Relaxed surfaces of TcCuAl2 (P4/mmm)

Miller indices refer to the conventional cell with roughly a = 4.1 Å, c = 3.2 Å. A slab's termination, or an adsorbate's site, needn't be the most stable one. Unless it was free, the lattice is the bulk crystal's, which may come from another functional.

A (111) slab (14 Al, 7 Cu and 7 Tc atoms), relaxed in r2SCAN:
28
Lattice="5.1815 0 0 1.9723 4.7914 0 0 0 27.2867" pbc="T T F"
Al 4.396 1.208 7.039
Al 2.79 3.605 7.039
Cu 1.778 1.191 7.177
Tc 5.367 3.595 7.406
Tc 3.174 2.126 9.306
Al 5.759 2.122 9.4
Al 4.155 4.518 9.4
Cu 6.802 4.556 9.361
Tc 1.261 0.845 11.527
Al 3.85 0.849 11.474
Al 2.251 3.237 11.474
Cu 4.82 3.228 11.522
Cu 2.841 1.903 13.643
Al 5.432 1.903 13.643
Al 3.828 4.299 13.643
Tc 6.418 4.299 13.643
Cu 0.863 0.578 15.764
Al 3.432 0.569 15.813
Al 1.833 2.957 15.813
Tc 4.422 2.962 15.76
Al 5.105 1.684 17.887
Cu 6.035 4.042 17.926
Al 3.501 4.08 17.887
Tc 2.509 1.68 17.98
Tc 0.316 0.211 19.881
Cu 3.905 2.616 20.11
Al 2.893 0.201 20.248
Al 1.287 2.598 20.248

A (100) slab (8 Al, 4 Cu and 4 Tc atoms), relaxed in r2SCAN with the first 8 atoms held:
16
Lattice="3.1968 0 0 0 4.0778 0 0 0 28.7122" pbc="T T F"
Tc 0 0 11.298
Al 1.598 2.039 11.298
Al 1.598 0 13.337
Cu 0 2.039 13.337
Tc 0 0 15.376
Al 1.598 2.039 15.376
Al 1.598 0 17.414
Cu 0 2.039 17.414
Al 1.598 2.039 7.074
Tc 0 0 7.303
Al 1.598 0 9.239
Cu 0 2.039 9.244
Tc 0 0 19.391
Al 1.598 2.039 19.547
Al 1.598 0 21.5
Cu 0 2.039 21.49

A (101) slab (24 Al, 12 Cu and 12 Tc atoms), relaxed in r2SCAN:
48
Lattice="5.1815 0 0 0 8.1555 0 0 0 29.535" pbc="T T F"
Al 3.774 6.117 7.274
Cu 1.137 6.117 7.362
Al 2.297 0 8.273
Al 2.297 4.078 8.273
Tc 4.888 4.239 8.624
Tc 4.888 7.995 8.624
Al 0.829 2.039 9.493
Cu 3.483 2.039 9.468
Cu 3.479 6.117 9.818
Al 0.979 6.117 9.879
Tc 2.007 0.093 10.932
Tc 2.007 3.985 10.932
Al 4.592 0.026 11.07
Al 4.592 4.052 11.07
Cu 0.427 2.039 12.224
Al 2.874 6.117 12.205
Al 3.029 2.039 12.288
Cu 0.349 6.117 12.322
Al 1.344 0.008 13.469
Al 1.344 4.07 13.469
Tc 3.922 4.131 13.53
Tc 3.922 8.102 13.53
Al 4.888 2.039 14.689
Cu 2.34 2.039 14.776
Cu 2.34 6.117 14.759
Al 4.974 6.117 14.846
Tc 0.758 0.054 16.005
Tc 0.758 4.024 16.005
Al 3.336 4.086 16.066
Al 3.336 8.148 16.066
Cu 4.331 2.039 17.213
Al 1.651 6.117 17.247
Al 1.806 2.039 17.33
Cu 4.253 6.117 17.311
Al 0.088 4.104 18.465
Al 0.088 8.129 18.465
Tc 2.673 4.171 18.603
Tc 2.673 8.063 18.603
Cu 1.201 2.039 19.717
Al 3.701 2.039 19.656
Al 3.851 6.117 20.042
Cu 1.197 6.117 20.067
Tc 4.974 0.161 20.911
Tc 4.974 3.917 20.911
Al 2.383 0 21.262
Al 2.383 4.078 21.262
Cu 3.543 2.039 22.173
Al 0.906 2.039 22.261

A (211) slab (28 Al, 14 Cu and 14 Tc atoms), relaxed in r2SCAN:
56
Lattice="5.1815 0 0 2.4738 12.9531 0 0 0 25.5281" pbc="T T F"
Al 5.195 12.731 7.289
Tc 2.606 12.681 7.61
Al 3.66 10.426 7.844
Cu 6.209 10.518 8.023
Al 2.175 4.111 8.079
Cu 4.652 4.146 8.156
Al 2.003 8.297 8.689
Tc 3.064 1.864 8.808
Al 0.47 1.957 8.756
Tc 4.582 8.372 8.974
Cu 3.101 6.102 9.417
Al 5.645 6.097 9.385
Cu 4.057 12.608 9.689
Al 6.592 12.679 9.723
Tc 1.221 3.886 10.403
Al 3.798 3.865 10.429
Tc 2.463 10.399 10.35
Al 5.047 10.404 10.411
Al 2.178 1.632 11.222
Cu 6.101 8.137 11.162
Al 3.458 8.155 11.167
Cu 4.755 1.663 11.261
Al 1.978 5.843 11.838
Tc 4.552 5.93 11.912
Al 3.089 12.299 11.995
Tc 5.683 12.354 12.04
Cu 2.841 3.603 12.764
Al 5.432 3.603 12.764
Cu 4.078 10.079 12.764
Al 6.669 10.079 12.764
Tc 2.474 7.805 13.488
Al 5.068 7.859 13.533
Tc 1.131 1.275 13.616
Al 3.705 1.362 13.691
Cu 6.109 5.542 14.267
Al 3.505 5.573 14.307
Al 4.698 12.004 14.361
Cu 7.238 12.021 14.366
Al 1.885 3.34 15.099
Tc 4.462 3.319 15.125
Al 3.11 9.755 15.118
Tc 5.694 9.759 15.178
Al 1.565 7.479 15.805
Cu 4.1 7.55 15.839
Cu 2.582 1.103 16.111
Al 5.22 1.108 16.143
Tc 3.575 11.786 16.554
Tc 2.619 5.342 16.721
Al 5.213 5.248 16.772
Al 6.154 11.862 16.839
Cu 1.031 3.059 17.373
Al 3.507 3.094 17.449
Cu 1.948 9.64 17.505
Al 4.496 9.732 17.684
Tc 5.551 7.478 17.918
Al 2.962 7.428 18.24
